Relaxed structures: HfTiCu3

Films of HfTiCu3 with (100) faces were cut to different thicknesses. Each has the bulk's composition, and bare surfaces. Indices refer to the conventional cell of the ordered crystal (P4/nmm). The in-plane lattice was held at the bulk's, and all atoms relaxed.

The (100) surface of HfTiCu3 (P4/nmm), 4.8 Å film, relaxed in r2SCAN:
15
Lattice="3.1871 0 0 0 14.3292 0 0 0 16.1715" pbc="T T F"
Cu 0 0.738 6.534
Cu 0 3.659 6.564
Ti 0 6.348 6.601
Cu 0 9.266 6.634
Hf 0 12.197 6.652
Hf 1.594 2.2 8.086
Cu 1.594 4.913 8.086
Ti 1.594 7.892 8.086
Cu 1.594 10.555 8.086
Cu 1.594 13.855 8.086
Cu 0 9.266 9.537
Hf 0 12.197 9.52
Cu 0 0.738 9.638
Cu 0 3.659 9.607
Ti 0 6.348 9.571

The (100) surface of HfTiCu3 (P4/nmm), 4.8 Å film, relaxed in PBEsol:
15
Lattice="3.1675 0 0 0 14.2522 0 0 0 16.1715" pbc="T T F"
Cu 0 0.741 6.531
Cu 0 3.64 6.566
Ti 0 6.32 6.608
Cu 0 9.207 6.634
Hf 0 12.13 6.667
Hf 1.584 2.19 8.086
Cu 1.584 4.895 8.086
Ti 1.584 7.84 8.086
Cu 1.584 10.483 8.086
Cu 1.584 13.79 8.086
Cu 0 9.207 9.538
Hf 0 12.13 9.505
Cu 0 0.741 9.64
Cu 0 3.64 9.606
Ti 0 6.32 9.564

The (100) surface of HfTiCu3 (P4/nmm), 6.3 Å film, relaxed in r2SCAN:
20
Lattice="3.1871 0 0 0 14.3292 0 0 0 17.7572" pbc="T T F"
Cu 0 0.625 6.504
Hf 0 12.191 6.451
Cu 0 3.641 6.553
Ti 0 6.382 6.648
Cu 0 9.365 6.668
Hf 1.594 2.116 7.975
Cu 1.594 4.891 8.022
Cu 1.594 10.727 8.044
Cu 1.594 13.695 8.018
Ti 1.594 8.015 8.112
Ti 0 6.314 9.645
Cu 0 0.634 9.739
Cu 0 3.602 9.713
Cu 0 9.439 9.735
Hf 0 12.213 9.782
Cu 1.594 4.964 11.089
Ti 1.594 7.947 11.109
Cu 1.594 10.688 11.204
Hf 1.594 2.138 11.306
Cu 1.594 13.704 11.253

The (100) surface of HfTiCu3 (P4/nmm), 6.3 Å film, relaxed in PBEsol:
20
Lattice="3.1675 0 0 0 14.2522 0 0 0 17.7572" pbc="T T F"
Cu 0 0.634 6.508
Hf 0 12.12 6.469
Cu 0 3.619 6.559
Ti 0 6.366 6.653
Cu 0 9.305 6.672
Hf 1.584 2.109 7.994
Cu 1.584 4.874 8.03
Cu 1.584 13.629 8.02
Ti 1.584 7.967 8.127
Cu 1.584 10.656 8.053
Ti 0 6.285 9.63
Cu 0 0.623 9.738
Cu 0 3.596 9.704
Cu 0 9.379 9.727
Hf 0 12.143 9.763
Cu 1.584 4.948 11.086
Ti 1.584 7.886 11.104
Cu 1.584 10.633 11.198
Cu 1.584 13.618 11.25
Hf 1.584 2.132 11.288

The (100) surface of HfTiCu3 (P4/nmm), 7.9 Å film, relaxed in r2SCAN:
25
Lattice="3.1871 0 0 0 14.3292 0 0 0 19.3429" pbc="T T F"
Cu 0 0.654 6.496
Cu 0 3.688 6.514
Ti 0 6.39 6.626
Hf 0 12.168 6.584
Cu 0 9.297 6.702
Hf 1.594 2.177 7.957
Cu 1.594 4.903 7.993
Cu 1.594 13.789 8.003
Cu 1.594 10.634 8.06
Ti 1.594 7.937 8.16
Cu 0 0.681 9.671
Cu 0 3.62 9.671
Ti 0 6.227 9.671
Cu 0 9.431 9.671
Hf 0 12.244 9.671
Ti 1.594 7.937 11.183
Cu 1.594 4.903 11.35
Cu 1.594 10.634 11.283
Cu 1.594 13.789 11.34
Hf 1.594 2.177 11.386
Cu 0 9.297 12.641
Ti 0 6.39 12.717
Cu 0 0.654 12.847
Cu 0 3.688 12.829
Hf 0 12.168 12.759

The (100) surface of HfTiCu3 (P4/nmm), 7.9 Å film, relaxed in PBEsol:
25
Lattice="3.1675 0 0 0 14.2522 0 0 0 19.3429" pbc="T T F"
Cu 0 0.658 6.503
Cu 0 3.67 6.522
Ti 0 6.367 6.633
Hf 0 12.101 6.614
Cu 0 9.238 6.718
Hf 1.584 2.169 7.972
Cu 1.584 4.884 8.012
Cu 1.584 13.724 8.018
Cu 1.584 10.563 8.081
Ti 1.584 7.881 8.174
Cu 0 0.679 9.671
Cu 0 3.608 9.671
Ti 0 6.193 9.671
Cu 0 9.365 9.671
Hf 0 12.177 9.671
Ti 1.584 7.881 11.169
Cu 1.584 4.884 11.331
Cu 1.584 10.563 11.262
Cu 1.584 13.724 11.325
Hf 1.584 2.169 11.371
Cu 0 9.238 12.624
Ti 0 6.367 12.71
Hf 0 12.101 12.729
Cu 0 0.658 12.84
Cu 0 3.67 12.821

The (100) surface of HfTiCu3 (P4/nmm), 9.5 Å film, relaxed in r2SCAN:
30
Lattice="3.1871 0 0 0 14.3292 0 0 0 20.9287" pbc="T T F"
Hf 0 12.16 6.439
Cu 0 0.633 6.462
Cu 0 3.706 6.535
Ti 0 6.402 6.671
Cu 0 9.309 6.68
Hf 1.594 2.152 7.923
Cu 1.594 13.723 7.939
Cu 1.594 4.912 8.04
Cu 1.594 10.69 8.015
Ti 1.594 7.987 8.172
Cu 0 0.614 9.615
Cu 0 3.609 9.642
Ti 0 6.286 9.71
Cu 0 9.483 9.68
Hf 0 12.226 9.656
Cu 1.594 4.846 11.249
Ti 1.594 8.043 11.218
Hf 1.594 2.103 11.273
Cu 1.594 10.72 11.287
Cu 1.594 13.715 11.314
Ti 0 6.342 12.757
Cu 0 3.639 12.914
Cu 0 9.418 12.888
Cu 0 0.606 12.99
Hf 0 12.177 13.006
Cu 1.594 5.02 14.249
Ti 1.594 7.927 14.258
Cu 1.594 10.623 14.393
Hf 1.594 2.169 14.489
Cu 1.594 13.696 14.467

The (100) surface of HfTiCu3 (P4/nmm), 9.5 Å film, relaxed in PBEsol:
30
Lattice="3.1675 0 0 0 14.2522 0 0 0 20.9287" pbc="T T F"
Cu 0 0.648 6.479
Hf 0 12.097 6.477
Cu 0 3.681 6.563
Ti 0 6.375 6.688
Cu 0 9.249 6.698
Hf 1.584 2.142 7.963
Cu 1.584 10.615 8.037
Cu 1.584 13.665 7.956
Cu 1.584 4.894 8.068
Ti 1.584 7.929 8.186
Cu 0 0.609 9.629
Hf 0 12.155 9.647
Cu 0 3.601 9.656
Ti 0 6.257 9.714
Cu 0 9.418 9.684
Cu 1.584 4.835 11.244
Ti 1.584 7.995 11.215
Hf 1.584 2.097 11.282
Cu 1.584 10.651 11.272
Cu 1.584 13.643 11.3
Ti 0 6.323 12.743
Cu 0 3.637 12.892
Cu 0 9.358 12.861
Cu 0 0.587 12.973
Hf 0 12.11 12.966
Cu 1.584 5.003 14.23
Ti 1.584 7.877 14.241
Cu 1.584 10.572 14.366
Cu 1.584 13.604 14.449
Hf 1.584 2.155 14.452
